Relaxed structures from a DFT study of these cases:
- an O vacancy with added H and F near the interface of amorphous Al2O3 on amorphous In3GaZn2O8
- an O vacancy near the interface of amorphous Al2O3 on amorphous In3GaZn2O8

They can include metastable forms and reference structures, such as a clean host or a free molecule. Learned potentials proposed many of the starting structures, and made any amorphous part.

A periodic cell (Al52FGa10HIn30O157Zn20, charge +2), relaxed in r2SCAN:
271
Lattice="11 0 0 0 11 0 0 0 26.1985" pbc="T T T"
O 0.32 10.044 0.211
O 7.536 9.465 0.267
In 8.23 3.502 0.431
O 5.54 7.149 0.618
In 2.56 3.772 0.656
Zn 6.913 0.231 0.811
Zn 3.572 0.363 0.773
O 9.211 5.179 1.023
Ga 5.738 5.27 1.061
In 3.471 7.46 1.112
In 9.389 9.091 1.107
O 5.977 3.194 1.177
O 1.318 7.718 1.165
O 3.862 5.226 1.439
In 0.086 6.019 1.429
Zn 0.058 2.446 1.639
O 9.191 2.243 1.749
O 3.276 9.691 1.741
O 3.31 2.059 1.917
Zn 1.34 9.698 1.957
O 1.033 4.021 2.277
O 9.464 7.483 2.449
O 5.877 0.122 2.462
O 0.882 0.807 2.566
O 8.881 10.509 2.611
Zn 8.465 5.725 2.735
In 5.345 2.131 2.837
O 6.526 5.648 2.786
O 3.979 7.291 3.168
Zn 4.181 5.222 3.432
Ga 10.358 0.115 3.517
Ga 2.365 1.542 3.464
In 4.339 9.496 3.547
Zn 8.906 2.751 3.57
O 0.273 9.456 3.649
O 0.608 6.547 3.66
O 7.187 1.995 3.972
O 9.471 4.534 4.048
Ga 10.226 7.761 4.157
O 6.189 8.959 4.247
In 7.311 10.725 4.176
O 3.622 0.426 4.282
O 4.737 3.552 4.258
In 0.684 4.481 4.342
Zn 2.365 7.157 4.299
O 10.063 1.505 4.644
In 6.462 6.927 4.6
O 2.703 5.328 4.85
O 1.801 2.605 4.863
O 8.579 7.165 5.075
O 3.039 8.749 5.225
Zn 1.254 9.495 5.358
O 8.859 10.179 5.642
In 6.394 2.899 5.683
O 6.89 5.018 5.715
O 10.893 8.151 5.942
O 6.43 0.54 6.047
Zn 4.377 0.53 6.062
In 3.239 3.852 6.11
In 9.003 5.058 6.089
O 0.144 4.865 6.357
O 5.308 7.037 6.379
In 9.163 1.063 6.514
Zn 1.242 1.584 6.468
O 4.595 2.389 6.667
O 8.226 3.008 6.822
O 1.385 10.673 6.829
In 8.906 8.458 6.911
Zn 0.464 6.616 7.061
In 3.971 8.342 7.139
Zn 5.936 5.51 7.351
O 10.72 1.793 7.578
O 2.178 2.874 7.686
O 9.435 6.5 7.697
O 4.369 10.369 7.664
O 1.888 7.836 7.856
O 4.27 4.755 8.133
In 6.488 10.857 8.077
O 7.279 8.858 8.193
Ga 1.001 9.543 8.189
O 8.408 0.649 8.49
In 4.029 2.639 8.74
O 10.254 9.269 8.82
In 7.875 2.84 8.939
O 5.997 1.837 8.974
In 0.437 3.013 9.011
O 6.957 4.87 8.967
Zn 8.744 5.678 9.286
O 4.449 8.16 9.381
O 9.614 3.949 9.779
Zn 2.46 7.626 9.762
O 1.869 9.765 9.825
In 3.988 10.228 9.884
O 3.292 1.193 10.103
In 5.026 5.21 10.063
In 6.688 8.345 10.139
In 9.321 0.171 10.279
O 1.954 3.62 10.326
Ga 10.236 8.154 10.33
O 6.074 10.416 10.28
O 10.88 1.482 10.505
O 0.657 7.032 10.486
O 8.622 7.25 10.504
Zn 1.495 0.482 10.702
O 4.7 3.33 10.85
Zn 6.06 1.656 10.975
O 8.053 1.82 10.972
O 3.298 6.282 10.994
O 6.143 6.503 11.237
In 1.458 5.321 11.358
Ga 3.113 2.649 11.601
O 9.995 9.544 11.614
In 9.495 3.038 11.942
O 3.63 9.52 12.081
Zn 7.991 6.298 12.168
In 4.541 7.556 12.169
O 2.066 1.305 12.385
O 0.096 4.284 12.543
O 6.25 8.762 12.496
O 5.147 1.368 12.698
O 8.218 4.528 12.803
Zn 5.344 10.469 12.839
O 2.774 4.07 12.949
O 9.987 1.378 13.317
Ga 9.932 8.864 13.365
O 8.616 7.571 13.528
In 2.343 9.116 13.643
Ga 0.784 1.159 13.656
Al 1.219 3.984 13.845
O 0.536 7.973 13.828
O 3.548 7.219 13.956
Zn 3.985 5.083 14.076
Ga 5.736 2.227 14.195
O 5.682 4.101 14.228
Al 7.602 4.187 14.42
O 7.559 2.375 14.484
In 7.041 8.539 14.464
O 1.188 10.622 14.525
O 6.218 10.412 14.658
O 1.028 2.573 14.784
O 1.329 5.327 14.89
O 9.354 9.853 14.857
In 9.076 1.111 15.229
Al 0.662 6.892 15.255
F 9.25 3.992 15.461
O 7.35 5.654 15.49
O 3.11 9.292 15.615
O 5.166 1.611 15.896
Al 3.659 7.587 15.933
O 5.627 7.631 15.891
O 4.001 5.738 15.978
O 10.134 7.16 16.116
Al 1.829 10.386 16.237
Al 6.051 0.091 16.252
O 2.889 3.455 16.411
Al 5.734 5.754 16.38
Al 9.751 8.955 16.354
O 1.932 7.051 16.458
Al 1.216 2.527 16.593
Al 2.265 5.148 16.575
Al 8.53 6.453 16.584
O 8.073 8.279 16.703
O 7.757 0.319 16.765
O 2.062 0.997 16.848
O 10.376 1.927 16.755
O 0.28 9.655 16.943
Al 4.427 2.843 16.988
O 0.528 4.226 17.14
Al 9.742 3.546 17.27
O 5.673 4.137 17.271
O 5.438 9.847 17.36
Al 6.41 8.277 17.483
O 8.86 5.13 17.732
O 8.009 2.809 17.794
O 6.692 6.403 17.899
O 3.968 7.721 17.907
Al 7.201 4.316 18.162
O 2.569 10.138 18.203
Al 7.87 1.154 18.331
H 10.827 5.897 18.279
O 2.466 5.271 18.39
Al 4.096 9.384 18.41
O 4.177 1.933 18.459
Al 2.517 1.02 18.704
O 1.412 2.467 18.745
Al 0.809 9.575 18.676
Al 2.673 6.933 18.869
Al 1.117 4.236 19.026
O 6.434 0.558 19.182
O 10.181 3.459 19.187
O 10.967 5.78 19.235
O 1.258 7.947 19.174
O 6.753 8.535 19.23
O 10.082 9.09 19.26
O 9.28 0.843 19.355
O 0.764 0.158 19.537
Al 10.836 1.8 19.492
Al 7.148 6.816 19.697
O 7.408 4.69 19.889
Al 9.294 4.949 19.893
Al 5.03 1.508 19.992
O 8.879 6.772 19.978
Al 10.573 7.495 19.952
O 4.494 9.35 20.174
Al 6.335 9.979 20.333
Al 9.424 10.347 20.285
O 3.291 0.831 20.413
O 3.36 6.777 20.509
O 1.717 4.321 20.848
O 5.861 6.375 20.836
O 5.85 2.813 20.974
O 7.928 10.187 21.097
O 0.406 1.873 21.233
Al 6.051 4.618 21.334
Al 4.764 7.746 21.3
O 5.517 0.349 21.406
Al 0.926 0.164 21.456
O 2.027 9.778 21.54
Al 3.742 10.453 21.52
O 9.786 4.67 21.576
Al 2.869 5.489 21.596
O 0.096 7.368 21.609
O 10.384 10.369 21.733
O 6.133 8.753 21.965
Al 1.3 3.08 22.067
O 4.281 4.564 22.173
Al 6.461 1.668 22.327
Al 1.659 8.129 22.399
Al 0.055 5.73 22.541
O 3.579 8.251 22.589
O 8.127 2.29 22.688
Al 7.496 9.559 22.694
O 7.125 4.854 22.817
O 1.834 6.274 22.792
O 2.699 2.422 22.996
Al 8.775 4.108 22.96
O 0.552 4.024 23.311
O 3.919 10.903 23.317
O 0.973 0.396 23.419
Al 10.408 9.995 23.443
Al 4.082 3.408 23.517
O 8.933 8.891 23.492
O 6.959 0.076 23.571
O 5.532 2.397 23.691
O 9.742 5.867 23.756
Al 2.593 0.868 23.884
O 0.686 8.768 23.856
O 4.945 6.399 24.067
Al 6.5 5.744 24.243
Al 4.099 7.877 24.221
Al 8.526 1.536 24.275
Al 9.194 7.364 24.438
Al 5.354 10.789 24.371
O 9.792 0.322 24.571
O 9.291 3.355 24.597
O 7.497 7.1 24.849
O 5.341 9.076 24.819
Al 0.024 3.828 24.97
O 3.961 3.391 25.302
O 2.769 8.026 25.349
Al 0.479 0.594 25.387
O 2.296 0.627 25.562
Al 5.65 2.597 25.6
O 6.547 4.582 25.579
Al 0.973 8.382 25.629
O 7.425 1.781 25.665
O 5.149 0.763 25.845
O 10.218 7.738 25.82
Al 6.511 8.207 25.84
O 0.391 2.317 25.871
O 0.98 4.941 25.954

A periodic cell (Al52FGa10HIn30O157Zn20, charge +2), relaxed in HSE06:
271
Lattice="11 0 0 0 11 0 0 0 26.1985" pbc="T T T"
O 0.332 10.035 0.206
O 7.539 9.451 0.269
In 8.243 3.496 0.428
O 5.534 7.155 0.606
In 2.584 3.762 0.67
Zn 6.92 0.215 0.814
Zn 3.592 0.348 0.776
O 9.236 5.155 1.032
Ga 5.747 5.281 1.06
In 3.474 7.457 1.105
O 1.325 7.692 1.147
In 9.385 9.079 1.103
O 5.994 3.189 1.17
O 3.877 5.218 1.434
In 0.1 5.997 1.426
Zn 0.069 2.419 1.632
O 9.199 2.245 1.74
O 3.279 9.678 1.748
O 3.32 2.046 1.921
Zn 1.341 9.693 1.948
O 1.049 3.991 2.282
O 9.475 7.473 2.423
O 5.88 0.128 2.461
O 0.885 0.79 2.58
O 8.878 10.492 2.602
Zn 8.471 5.719 2.731
In 5.361 2.128 2.815
O 6.528 5.669 2.779
O 3.964 7.28 3.152
Zn 4.172 5.198 3.428
Ga 10.349 0.094 3.514
Ga 2.373 1.526 3.463
Zn 8.909 2.72 3.565
O 0.607 6.517 3.631
O 0.266 9.439 3.631
In 4.315 9.473 3.554
O 7.18 1.98 3.97
O 9.463 4.51 4.042
Ga 10.231 7.738 4.122
O 4.741 3.522 4.237
O 6.165 8.96 4.241
In 7.298 10.713 4.167
O 3.608 0.396 4.287
In 0.675 4.463 4.327
Zn 2.365 7.119 4.291
O 10.047 1.472 4.643
In 6.458 6.932 4.599
O 2.699 5.289 4.847
O 1.797 2.588 4.853
O 8.569 7.153 5.029
O 3.011 8.729 5.208
Zn 1.233 9.479 5.354
In 6.382 2.909 5.649
O 8.846 10.179 5.619
O 6.885 5.015 5.707
O 10.875 8.12 5.901
Zn 4.4 0.536 6.048
O 6.448 0.545 6.052
In 3.201 3.816 6.111
In 8.992 5.037 6.064
O 0.127 4.862 6.32
O 5.25 7.003 6.331
In 9.116 1.05 6.506
Zn 1.199 1.57 6.451
O 4.603 2.4 6.659
O 8.175 2.99 6.819
In 8.913 8.438 6.847
O 1.321 10.661 6.821
Zn 0.435 6.602 7.049
In 3.949 8.339 7.102
Zn 5.888 5.486 7.325
O 10.658 1.871 7.5
O 4.373 10.365 7.644
O 2.165 2.83 7.685
O 9.392 6.47 7.656
O 1.862 7.822 7.823
O 7.236 8.834 8.023
O 4.235 4.719 8.134
In 6.483 10.845 8.067
Ga 0.982 9.516 8.175
O 8.388 0.64 8.512
In 4.014 2.602 8.719
O 10.237 9.226 8.758
In 7.831 2.83 8.919
O 5.967 1.801 9.024
In 0.387 2.969 8.997
O 6.901 4.855 8.959
Zn 8.705 5.652 9.255
O 4.404 8.133 9.261
Zn 2.428 7.635 9.74
O 9.566 3.918 9.757
O 1.881 9.738 9.794
In 6.603 8.232 9.886
In 3.996 10.213 9.864
In 4.948 5.212 10.048
O 3.28 1.175 10.083
O 6.087 10.246 10.242
In 9.251 0.202 10.336
O 1.853 3.657 10.298
Ga 10.181 8.164 10.284
O 10.875 1.415 10.432
O 0.599 7.039 10.45
O 8.563 7.267 10.422
Zn 1.495 0.45 10.674
O 4.605 3.346 10.852
Zn 6.008 1.791 11.017
O 8.019 1.853 10.985
O 3.261 6.315 10.996
O 6.064 6.575 11.127
In 1.404 5.363 11.335
Ga 2.981 2.712 11.555
O 9.927 9.536 11.586
In 9.397 3.138 11.93
Zn 7.909 6.469 12.135
O 3.658 9.507 12.055
In 4.531 7.551 12.211
O 2.018 1.333 12.351
O 10.989 4.37 12.512
O 7.978 4.598 12.582
O 5.237 1.284 12.706
O 6.229 8.637 12.711
Zn 5.461 10.402 12.829
O 2.629 4.137 12.89
O 9.954 1.472 13.304
Ga 9.946 8.866 13.353
Ga 0.751 1.202 13.642
O 8.655 7.553 13.586
In 2.397 9.197 13.653
Al 1.091 4.059 13.825
O 0.6 8.037 13.769
O 5.476 4.013 14.045
O 3.509 7.247 13.983
Al 7.262 4.272 14.137
Zn 3.836 5.093 14.102
Ga 5.713 2.149 14.225
O 7.541 2.545 14.504
O 1.23 10.692 14.524
In 7.091 8.573 14.602
O 1.028 2.627 14.746
O 6.317 10.504 14.684
O 9.424 9.913 14.815
O 1.347 5.357 14.905
F 9.517 4.688 14.951
In 9.004 1.152 15.185
Al 0.748 6.97 15.199
O 7.216 5.621 15.342
O 3.1 9.326 15.638
O 5.147 1.609 15.924
Al 8.885 5.967 15.928
O 3.998 5.75 15.992
O 10.166 7.206 15.974
Al 3.665 7.615 15.964
O 5.612 7.646 15.951
Al 6.069 0.102 16.297
Al 9.729 8.958 16.318
Al 1.805 10.417 16.255
O 2.874 3.474 16.433
Al 5.724 5.817 16.436
Al 1.189 2.577 16.543
O 1.939 7.074 16.468
O 10.304 2.046 16.634
Al 2.27 5.181 16.599
O 8.04 8.465 16.612
O 7.759 0.432 16.774
O 1.969 1.034 16.889
Al 4.427 2.871 17.003
O 0.265 9.654 16.952
O 5.695 4.139 17.226
O 0.521 4.213 17.2
O 5.465 9.847 17.383
Al 9.755 3.495 17.488
O 8.863 5.083 17.466
Al 6.5 8.268 17.494
O 8.02 2.849 17.907
O 3.929 7.743 17.925
O 6.628 6.371 17.958
Al 7.227 4.413 18.108
O 2.57 10.171 18.207
H 10.714 5.85 18.307
Al 7.874 1.185 18.372
O 2.463 5.295 18.412
Al 4.104 9.4 18.403
O 4.167 1.959 18.472
Al 2.506 1.044 18.725
Al 0.803 9.581 18.687
O 1.394 2.479 18.844
Al 2.672 6.954 18.898
Al 1.143 4.255 19.059
O 6.438 0.566 19.192
O 10.934 5.765 19.249
O 1.254 7.953 19.195
O 6.789 8.526 19.247
O 10.167 3.466 19.287
O 10.092 9.089 19.293
O 9.308 0.859 19.369
O 0.764 0.153 19.589
Al 10.861 1.802 19.603
Al 7.162 6.797 19.693
O 7.456 4.721 19.867
Al 5.037 1.516 19.996
Al 9.297 4.959 20.035
O 8.892 6.76 20.031
Al 10.58 7.494 19.97
O 4.51 9.357 20.171
Al 6.349 9.977 20.332
Al 9.447 10.356 20.299
O 3.311 0.834 20.417
O 3.376 6.779 20.527
O 1.725 4.342 20.884
O 5.883 6.372 20.861
O 5.87 2.827 20.979
O 7.942 10.209 21.096
O 0.422 1.865 21.315
Al 4.787 7.753 21.298
O 5.534 0.363 21.412
Al 6.059 4.625 21.354
Al 0.94 0.149 21.504
Al 3.763 10.457 21.519
Al 2.89 5.504 21.629
O 0.127 7.34 21.62
O 2.049 9.778 21.565
O 9.815 4.642 21.664
O 10.391 10.367 21.759
O 6.146 8.773 21.956
Al 1.329 3.092 22.102
O 4.292 4.56 22.195
Al 6.473 1.68 22.328
Al 1.68 8.127 22.411
Al 0.089 5.73 22.596
O 3.601 8.249 22.59
O 8.133 2.295 22.711
Al 7.51 9.57 22.685
O 7.138 4.852 22.835
O 1.863 6.285 22.829
O 2.72 2.414 23.015
Al 8.778 4.099 23.019
O 3.941 10.905 23.315
O 0.996 0.377 23.447
O 0.602 4.037 23.352
Al 4.099 3.4 23.534
O 8.932 8.882 23.488
Al 10.406 9.973 23.46
O 6.986 0.08 23.576
O 5.545 2.391 23.699
O 9.764 5.869 23.793
Al 2.616 0.858 23.897
O 0.689 8.755 23.859
O 4.957 6.407 24.073
Al 4.11 7.882 24.223
Al 8.522 1.506 24.279
Al 6.505 5.748 24.255
Al 9.198 7.367 24.445
Al 5.375 10.793 24.363
O 9.801 0.308 24.57
O 9.314 3.344 24.619
O 5.355 9.082 24.809
O 7.503 7.101 24.852
Al 0.047 3.805 24.993
O 3.98 3.38 25.314
Al 0.5 0.575 25.376
O 2.782 8.035 25.351
O 2.316 0.614 25.568
Al 5.665 2.584 25.607
O 6.566 4.596 25.594
Al 0.98 8.379 25.631
O 7.436 1.779 25.666
O 5.167 0.753 25.842
O 10.217 7.757 25.817
Al 6.511 8.205 25.832
O 0.408 2.289 25.87
O 1.001 4.908 25.981

A periodic cell (Al52FGa10HIn30O157Zn20, charge +2), relaxed in HSE06:
271
Lattice="11 0 0 0 11 0 0 0 26.1985" pbc="T T T"
O 0.316 10.036 0.204
O 7.533 9.456 0.265
In 8.237 3.505 0.422
O 5.53 7.165 0.601
In 2.584 3.775 0.664
Zn 6.903 0.218 0.803
Zn 3.575 0.36 0.766
O 9.228 5.164 1.031
Ga 5.747 5.294 1.056
In 3.469 7.468 1.1
O 1.315 7.695 1.139
In 9.375 9.072 1.101
O 5.993 3.195 1.165
O 3.877 5.227 1.433
In 0.097 5.998 1.419
Zn 0.067 2.433 1.62
O 9.197 2.256 1.738
O 3.274 9.687 1.745
O 3.319 2.053 1.921
Zn 1.337 9.687 1.945
O 1.045 4.01 2.271
O 9.479 7.477 2.437
O 5.882 0.134 2.465
O 0.885 0.803 2.569
O 8.885 10.483 2.614
Zn 8.474 5.72 2.736
In 5.37 2.135 2.816
O 6.527 5.678 2.782
O 3.956 7.293 3.147
Zn 4.186 5.207 3.426
Ga 10.362 0.098 3.504
Ga 2.375 1.526 3.463
Zn 8.913 2.721 3.569
O 0.612 6.529 3.644
O 0.282 9.447 3.646
In 4.316 9.475 3.554
O 7.185 1.979 3.979
O 9.47 4.512 4.045
Ga 10.238 7.749 4.141
O 4.751 3.527 4.239
O 6.172 8.957 4.231
In 7.306 10.713 4.178
O 3.595 0.387 4.297
In 0.685 4.473 4.325
Zn 2.37 7.128 4.301
O 10.05 1.465 4.644
In 6.478 6.937 4.612
O 2.716 5.295 4.848
O 1.801 2.592 4.854
O 8.582 7.161 5.055
O 3.029 8.722 5.235
Zn 1.254 9.485 5.37
In 6.394 2.903 5.664
O 6.898 5.015 5.713
O 8.832 10.173 5.663
O 10.883 8.137 5.925
Zn 4.405 0.526 6.055
O 6.439 0.529 6.055
In 3.219 3.814 6.104
In 9.007 5.035 6.073
O 0.141 4.874 6.316
O 5.308 7.032 6.371
In 9.151 1.053 6.518
Zn 1.221 1.582 6.471
O 4.609 2.396 6.66
O 8.195 2.99 6.822
O 1.317 10.669 6.841
In 8.91 8.438 6.893
Zn 0.449 6.61 7.051
In 3.972 8.329 7.135
Zn 5.93 5.494 7.346
O 10.679 1.9 7.518
O 2.192 2.846 7.697
O 9.416 6.471 7.675
O 4.385 10.349 7.655
O 1.887 7.823 7.848
O 4.277 4.732 8.147
In 6.508 10.839 8.073
O 7.286 8.841 8.16
Ga 0.997 9.518 8.195
O 8.42 0.64 8.51
In 4.049 2.62 8.729
O 10.261 9.228 8.815
In 7.875 2.828 8.934
O 6.006 1.815 8.997
In 0.429 2.971 9.029
O 6.948 4.851 8.976
Zn 8.739 5.657 9.277
O 4.442 8.148 9.354
O 9.605 3.92 9.792
Zn 2.446 7.628 9.762
O 1.896 9.746 9.809
In 4.006 10.22 9.859
O 3.313 1.182 10.095
In 5.01 5.204 10.063
In 6.663 8.303 10.073
In 9.303 0.181 10.315
O 1.914 3.634 10.329
Ga 10.213 8.147 10.334
O 6.084 10.349 10.255
O 10.908 1.416 10.457
O 0.639 7.033 10.507
O 8.604 7.237 10.494
Zn 1.53 0.452 10.71
O 4.674 3.333 10.851
Zn 6.057 1.688 10.994
O 8.064 1.829 10.988
O 3.285 6.284 10.995
O 6.113 6.521 11.208
In 1.442 5.332 11.363
Ga 3.073 2.679 11.578
O 9.959 9.537 11.617
In 9.464 3.07 11.97
O 3.605 9.513 12.092
Zn 7.962 6.331 12.18
In 4.519 7.561 12.167
O 2.065 1.329 12.376
O 0.086 4.292 12.548
O 6.207 8.734 12.55
O 5.202 1.352 12.718
O 8.2 4.554 12.822
O 2.753 4.093 12.942
Zn 5.333 10.454 12.867
O 10.005 1.411 13.326
Ga 9.919 8.873 13.378
O 8.593 7.6 13.546
Ga 0.801 1.176 13.663
In 2.345 9.105 13.669
Al 1.208 3.999 13.85
O 0.529 7.989 13.848
O 3.55 7.22 13.965
Zn 3.978 5.069 14.095
Ga 5.758 2.22 14.216
O 5.681 4.091 14.243
Al 7.593 4.199 14.438
O 7.578 2.39 14.497
In 7.009 8.534 14.486
O 1.22 10.639 14.524
O 6.229 10.414 14.689
O 1.047 2.587 14.79
O 1.321 5.336 14.899
O 9.379 9.878 14.868
In 9.085 1.123 15.234
Al 0.659 6.9 15.268
F 9.246 4.024 15.476
O 7.34 5.661 15.507
O 3.104 9.286 15.631
O 5.181 1.618 15.914
Al 3.654 7.582 15.945
O 5.623 7.63 15.913
O 4.002 5.739 15.991
O 10.128 7.17 16.12
Al 1.831 10.393 16.244
Al 6.065 0.098 16.276
O 2.894 3.461 16.424
Al 5.73 5.76 16.402
Al 9.754 8.961 16.354
O 1.93 7.046 16.468
Al 1.22 2.537 16.601
Al 2.26 5.151 16.587
Al 8.526 6.461 16.593
O 10.376 1.947 16.743
O 8.073 8.286 16.707
O 7.769 0.343 16.774
O 2.058 1.003 16.857
O 0.284 9.657 16.947
Al 4.433 2.85 17.001
O 0.534 4.233 17.148
Al 9.747 3.558 17.279
O 5.677 4.145 17.288
O 5.446 9.849 17.373
Al 6.412 8.278 17.495
O 8.868 5.144 17.743
O 8.019 2.828 17.811
O 6.7 6.406 17.909
O 3.963 7.724 17.914
Al 7.209 4.333 18.169
O 2.571 10.147 18.205
Al 7.879 1.172 18.339
H 10.826 5.894 18.286
O 2.463 5.276 18.4
Al 4.095 9.387 18.41
O 4.178 1.939 18.467
Al 2.521 1.026 18.708
O 1.413 2.472 18.748
Al 0.813 9.581 18.679
Al 2.67 6.937 18.875
Al 1.116 4.24 19.031
O 6.441 0.572 19.181
O 10.193 3.47 19.193
O 10.97 5.788 19.239
O 1.261 7.956 19.18
O 6.747 8.529 19.238
O 10.089 9.097 19.262
O 9.291 0.855 19.355
O 0.767 0.163 19.541
Al 10.845 1.808 19.5
Al 7.153 6.815 19.709
O 7.411 4.707 19.896
Al 9.299 4.962 19.894
Al 5.035 1.513 19.995
O 8.885 6.781 19.98
Al 10.577 7.504 19.954
O 4.494 9.358 20.171
Al 6.335 9.984 20.33
Al 9.434 10.358 20.28
O 3.297 0.836 20.411
O 3.368 6.778 20.51
O 5.866 6.379 20.85
O 1.724 4.327 20.852
O 5.854 2.821 20.979
O 7.934 10.192 21.082
O 0.419 1.877 21.235
Al 6.053 4.623 21.347
Al 4.769 7.754 21.297
O 5.523 0.359 21.401
Al 0.93 0.168 21.457
O 2.031 9.785 21.543
Al 3.745 10.459 21.513
O 9.789 4.676 21.575
Al 2.874 5.496 21.6
O 0.101 7.373 21.607
O 10.387 10.378 21.729
O 6.133 8.771 21.952
Al 1.306 3.088 22.068
O 4.281 4.567 22.184
Al 6.468 1.677 22.328
Al 1.661 8.134 22.396
Al 0.057 5.735 22.535
O 3.579 8.254 22.583
O 8.129 2.306 22.692
Al 7.497 9.574 22.679
O 7.127 4.859 22.826
O 1.833 6.28 22.786
O 2.696 2.43 23.006
Al 8.784 4.131 22.968
O 0.551 4.032 23.307
O 3.923 10.915 23.305
O 0.977 0.397 23.414
Al 10.405 9.995 23.435
Al 4.087 3.405 23.522
O 8.929 8.898 23.475
O 6.961 0.084 23.556
O 5.532 2.394 23.692
O 9.733 5.877 23.739
O 0.682 8.771 23.849
Al 2.594 0.868 23.878
O 4.952 6.418 24.064
Al 6.499 5.755 24.245
Al 4.099 7.89 24.216
Al 8.538 1.553 24.27
Al 9.191 7.375 24.42
Al 5.359 10.804 24.352
O 9.794 0.324 24.554
O 9.302 3.363 24.596
O 7.497 7.114 24.837
O 5.341 9.092 24.804
Al 0.041 3.806 24.965
O 3.972 3.387 25.306
O 2.771 8.035 25.344
Al 0.483 0.578 25.37
O 2.299 0.612 25.551
Al 5.659 2.592 25.599
O 6.559 4.609 25.591
Al 0.967 8.383 25.62
O 7.432 1.792 25.651
O 5.159 0.76 25.838
O 10.209 7.75 25.801
Al 6.503 8.213 25.82
O 0.39 2.293 25.856
O 0.994 4.906 25.959
